Relaxed point defects in Al2SiTe (I-42d)

Each is one defect in a periodic cell, named by the atoms that it adds and removes. Nearby atoms may have rearranged, and its site needn't be the most stable one. Unless it was free, the lattice is the bulk crystal's, which may come from another functional.

One interstitial Cd atom (Al24CdSi12Te12, charge +2), relaxed in r2SCAN:
49
Lattice="2.979 -8.9369 -5.9568 2.979 8.9369 -5.9568 8.9369 -2.979 5.9568" pbc="T T T"
Si 5.95 -2.941 -8.918
Si 5.918 2.945 -8.895
Al 4.38 1.733 -7.454
Al 4.552 -4.197 -7.401
Al 7.433 -1.716 -7.443
Si 3.004 -3.024 -5.962
Si 3.005 -8.917 -5.937
Te 5.994 -6.007 -5.942
Si 8.896 -2.925 -5.937
Te 5.922 0.025 -5.95
Te 11.912 -0.013 -5.927
Si 8.934 2.939 -5.943
Al 7.724 -4.49 -4.509
Al 4.196 -1.504 -4.509
Al 4.159 4.526 -4.45
Al 4.204 -7.455 -4.421
Al 13.701 -4.422 -4.441
Al 10.161 -1.485 -4.445
Al 7.664 1.507 -4.448
Te 5.984 -8.945 -2.982
Si 8.884 -5.951 -2.954
Te 5.874 -3.1 -3.049
Te 11.882 -2.998 -2.973
Si 8.922 0.016 -2.958
Te 5.945 3.04 -2.988
Si 3.083 -0.037 -2.929
Al 7.331 -1.413 -1.675
Al 10.533 1.416 -1.665
Al 7.436 -7.224 -1.467
Al 10.476 -4.817 -1.519
Al 4.571 1.266 -1.501
Al 7.397 4.834 -1.498
Al 10.404 -10.719 -1.43
Al 4.418 -4.799 -1.432
Al 1.534 -1.185 -1.441
Te 8.93 -3.098 -0.018
Te 2.999 -2.973 0.017
Si 6.054 -0.055 -0.029
Cd 8.951 -0.019 -0.01
Si 11.827 0.064 -0.014
Te 8.956 3.102 -0.026
Al 10.737 -7.492 1.475
Al 7.133 -4.491 1.498
Al 4.779 -1.494 1.519
Al 10.755 -1.55 1.586
Al 7.168 1.551 1.551
Te 9.038 -5.876 2.906
Si 5.983 -2.977 2.994
Te 8.95 -0.002 3.102

One interstitial Cd atom (Al24CdSi12Te12), relaxed in r2SCAN:
49
Lattice="2.979 -8.9369 -5.9568 2.979 8.9369 -5.9568 8.9369 -2.979 5.9568" pbc="T T T"
Si 5.94 2.936 -8.953
Si 5.931 -2.971 -8.942
Te 8.928 -0.047 -8.939
Al 4.493 -4.191 -7.419
Al 7.407 -1.773 -7.431
Al 4.433 1.783 -7.433
Si 8.903 -2.988 -5.959
Te 11.905 -0.051 -5.972
Te 5.928 0.002 -5.983
Si 8.921 2.942 -5.98
Te 5.962 -5.978 -5.943
Al 4.198 -7.487 -4.462
Al 7.723 -4.487 -4.457
Al 4.211 -1.506 -4.481
Al 10.097 -1.475 -4.48
Al 7.698 1.47 -4.492
Al 13.559 -4.327 -4.299
Al 4.241 4.345 -4.309
Te 5.962 -2.991 -2.987
Si 3.038 0.031 -3.019
Si 8.878 -0.008 -2.999
Si 8.946 5.911 -2.956
Si 8.906 -5.981 -2.948
Te 11.769 -2.908 -2.885
Te 6.017 2.901 -2.904
Al 10.442 -10.719 -1.503
Al 7.426 -7.225 -1.483
Al 4.49 -4.788 -1.534
Al 1.552 -1.17 -1.548
Al 7.428 -1.225 -1.474
Al 10.373 1.195 -1.525
Al 7.425 4.75 -1.464
Al 10.359 -4.766 -1.431
Al 4.47 1.189 -1.438
Si 11.911 -5.965 -0.006
Te 3.096 -3.056 0.013
Te 8.903 -2.982 0.027
Si 5.95 -0.033 0.038
Si 11.9 0.016 0.012
Cd 11.906 3.015 -0.032
Si 11.902 5.935 0.001
Te 8.792 3.012 0.067
Al 10.721 -7.511 1.425
Al 7.134 -4.484 1.457
Al 4.765 -1.534 1.522
Al 10.687 -1.484 1.487
Al 7.135 1.458 1.542
Te 8.963 -5.98 2.828
Te 8.947 -0.008 2.996

One interstitial Cd atom (Al24CdSi12Te12, charge -2), loosely relaxed in r2SCAN:
49
Lattice="2.979 -8.9369 -5.9568 2.979 8.9369 -5.9568 8.9369 -2.979 5.9568" pbc="T T T"
Si 5.964 0.007 -11.898
Si 5.923 -2.982 -8.931
Al 7.449 -1.762 -7.456
Al 4.534 1.735 -7.48
Al 4.462 -4.092 -7.317
Si 8.908 -2.967 -5.952
Te 5.981 -0.043 -5.954
Si 3.066 2.99 -6.042
Te 5.992 -5.898 -5.931
Si 3 -2.869 -5.858
Te 11.861 0.035 -5.902
Te 5.933 5.97 -5.95
Al 4.219 -7.4 -4.497
Al 13.676 -4.468 -4.487
Al 10.096 -1.443 -4.48
Al 7.727 1.467 -4.515
Al 7.712 -4.411 -4.395
Al 4.172 4.444 -4.435
Al 4.17 -1.421 -4.307
Te 5.965 -8.895 -2.966
Si 3.021 -5.928 -2.998
Si 8.986 -5.87 -2.951
Te 11.942 -2.941 -3.048
Si 8.94 0.043 -2.989
Si 2.892 0.158 -2.977
Te 5.966 2.984 -2.982
Te 5.997 -2.916 -2.919
Al 7.475 -7.1 -1.483
Al 4.488 -4.684 -1.503
Al 10.525 -4.674 -1.459
Al 1.513 -1.147 -1.505
Al 10.442 1.248 -1.512
Al 4.415 1.252 -1.475
Al 7.427 4.795 -1.481
Al 10.363 -10.69 -1.386
Al 7.528 -1.054 -1.349
Te 8.826 -3.099 -0.054
Si 5.933 -5.931 -0.001
Si 5.892 0.075 0.027
Te 8.908 3.042 -0.021
Al 11.507 -2.407 0.564
Cd 9.435 -0.265 0.622
Al 10.73 -7.424 1.478
Al 7.131 -4.477 1.537
Al 4.726 -1.462 1.488
Al 7.154 1.514 1.549
Te 8.957 -5.904 2.969
Si 5.948 -2.938 2.991
Te 8.772 0.155 3.326

One interstitial Cd atom (Al24CdSi12Te12, charge -1, atomic moments summing to 0.2 μB), relaxed in r2SCAN:
49
Lattice="2.979 -8.9369 -5.9568 2.979 8.9369 -5.9568 8.9369 -2.979 5.9568" pbc="T T T"
Te 8.932 -0.042 -8.951
Si 5.928 -2.976 -8.948
Si 5.933 2.936 -8.945
Al 4.479 -4.203 -7.433
Al 7.414 -1.774 -7.441
Al 4.438 1.788 -7.414
Te 5.951 -5.98 -5.951
Si 8.898 -2.983 -5.954
Te 5.94 -0.007 -5.991
Te 11.908 -0.049 -5.976
Si 8.918 2.944 -5.971
Al 4.183 -7.474 -4.456
Al 7.726 -4.5 -4.461
Al 4.198 -1.494 -4.49
Al 10.104 -1.472 -4.478
Al 7.697 1.472 -4.487
Al 13.558 -4.329 -4.309
Al 4.242 4.352 -4.323
Te 5.946 -2.999 -3.002
Si 3.044 0.038 -3.023
Si 8.882 -0.006 -2.995
Si 8.901 -5.978 -2.941
Te 11.778 -2.909 -2.884
Te 6.017 2.912 -2.906
Si 8.947 5.912 -2.939
Al 10.44 -10.727 -1.479
Al 7.422 -7.216 -1.472
Al 4.485 -4.802 -1.524
Al 1.575 -1.152 -1.525
Al 7.411 -1.231 -1.49
Al 10.378 1.206 -1.518
Al 10.365 -4.763 -1.424
Al 4.48 1.189 -1.436
Al 7.432 4.758 -1.442
Cd 11.906 3.022 -0.055
Si 11.918 -5.972 -0.014
Te 3.107 -3.058 0.01
Te 8.888 -2.981 0.016
Si 5.952 -0.041 0.031
Si 11.89 0.01 0.013
Si 11.912 5.934 0.004
Te 8.785 3.005 0.077
Al 10.741 -7.519 1.423
Al 7.118 -4.471 1.466
Al 4.792 -1.544 1.526
Al 10.691 -1.502 1.479
Al 7.109 1.462 1.546
Te 8.975 -5.971 2.813
Te 8.934 -0.021 2.985
